Relaxed structures: Mg3BiPAs2

Hydrostatic pressure was applied to Mg3BiPAs2. The atoms and the lattice relaxed at each pressure.

Mg3BiPAs2 (P-6m2), unstable to distortion according to a learned potential, relaxed in PBEsol (VASP):
{"group": "P-6m2", "cell": {"a": 4.644, "c": 10.918}, "sites": [["As", "2i", "2/3", "1/3", 0.2745], ["Bi", "1e", "2/3", "1/3", 0], ["Mg", "1f", "2/3", "1/3", 0.5], ["Mg", "2g", 0, 0, 0.2429], ["P", "1a", 0, 0, 0]]}

Mg3BiPAs2 (P-6m2), unstable to distortion according to a learned potential, relaxed in r2SCAN (VASP):
{"group": "P-6m2", "cell": {"a": 4.659, "c": 10.945}, "sites": [["As", "2i", "2/3", "1/3", 0.2763], ["Bi", "1e", "2/3", "1/3", 0], ["Mg", "1f", "2/3", "1/3", 0.5], ["Mg", "2g", 0, 0, 0.2421], ["P", "1a", 0, 0, 0]]}

Mg3BiPAs2 (P-6m2), at 0.5 GPa, relaxed in PBEsol (VASP):
{"group": "P-6m2", "cell": {"a": 4.626, "c": 10.88}, "sites": [["As", "2i", "2/3", "1/3", 0.2745], ["Bi", "1e", "2/3", "1/3", 0], ["Mg", "1f", "2/3", "1/3", 0.5], ["Mg", "2g", 0, 0, 0.2433], ["P", "1a", 0, 0, 0]]}

Mg3BiPAs2 (P-6m2), at 0.5 GPa, relaxed in r2SCAN (VASP):
{"group": "P-6m2", "cell": {"a": 4.642, "c": 10.91}, "sites": [["As", "2i", "2/3", "1/3", 0.2763], ["Bi", "1e", "2/3", "1/3", 0], ["Mg", "1f", "2/3", "1/3", 0.5], ["Mg", "2g", 0, 0, 0.2425], ["P", "1a", 0, 0, 0]]}

Mg3BiPAs2 (P-6m2), at 1 GPa, relaxed in PBEsol (VASP):
{"group": "P-6m2", "cell": {"a": 4.609, "c": 10.844}, "sites": [["As", "2i", "2/3", "1/3", 0.2744], ["Bi", "1e", "2/3", "1/3", 0], ["Mg", "1f", "2/3", "1/3", 0.5], ["Mg", "2g", 0, 0, 0.2436], ["P", "1a", 0, 0, 0]]}

Mg3BiPAs2 (P-6m2), at 1 GPa, relaxed in r2SCAN (VASP):
{"group": "P-6m2", "cell": {"a": 4.625, "c": 10.876}, "sites": [["As", "2i", "2/3", "1/3", 0.2762], ["Bi", "1e", "2/3", "1/3", 0], ["Mg", "1f", "2/3", "1/3", 0.5], ["Mg", "2g", 0, 0, 0.2428], ["P", "1a", 0, 0, 0]]}

Mg3BiPAs2 (P-6m2), at 1.5 GPa, relaxed in PBEsol (VASP):
{"group": "P-6m2", "cell": {"a": 4.593, "c": 10.811}, "sites": [["As", "2i", "2/3", "1/3", 0.2744], ["Bi", "1e", "2/3", "1/3", 0], ["Mg", "1f", "2/3", "1/3", 0.5], ["Mg", "2g", 0, 0, 0.244], ["P", "1a", 0, 0, 0]]}

Mg3BiPAs2 (P-6m2), at 1.5 GPa, relaxed in r2SCAN (VASP):
{"group": "P-6m2", "cell": {"a": 4.609, "c": 10.843}, "sites": [["As", "2i", "2/3", "1/3", 0.2762], ["Bi", "1e", "2/3", "1/3", 0], ["Mg", "1f", "2/3", "1/3", 0.5], ["Mg", "2g", 0, 0, 0.2432], ["P", "1a", 0, 0, 0]]}

Mg3BiPAs2 (P-6m2), at 2 GPa, relaxed in PBEsol (VASP):
{"group": "P-6m2", "cell": {"a": 4.578, "c": 10.778}, "sites": [["As", "2i", "2/3", "1/3", 0.2743], ["Bi", "1e", "2/3", "1/3", 0], ["Mg", "1f", "2/3", "1/3", 0.5], ["Mg", "2g", 0, 0, 0.2444], ["P", "1a", 0, 0, 0]]}

Mg3BiPAs2 (P-6m2), at 2 GPa, relaxed in r2SCAN (VASP):
{"group": "P-6m2", "cell": {"a": 4.594, "c": 10.812}, "sites": [["As", "2i", "2/3", "1/3", 0.2761], ["Bi", "1e", "2/3", "1/3", 0], ["Mg", "1f", "2/3", "1/3", 0.5], ["Mg", "2g", 0, 0, 0.2435], ["P", "1a", 0, 0, 0]]}
